Relaxed crystal structures

Tb4Co2C3 (P2/m), relaxed in r2SCAN:
{"group": "P2/m", "cell": {"a": 7.131, "b": 3.619, "c": 12.962, "beta": 105.92}, "sites": [["Tb", "2m", 0.1112, 0, 0.2123], ["Tb", "2m", 0.2486, 0, 0.4979], ["Tb", "2m", 0.4036, 0, 0.775], ["Tb", "2n", 0.2394, 0.5, 0.0134], ["Co", "2n", 0.0744, 0.5, 0.6486], ["Co", "2n", 0.4215, 0.5, 0.3547], ["C", "1a", 0, 0, 0], ["C", "1h", 0.5, 0.5, 0.5], ["C", "2m", 0.0744, 0, 0.6464], ["C", "2n", 0.3484, 0.5, 0.2052]]}
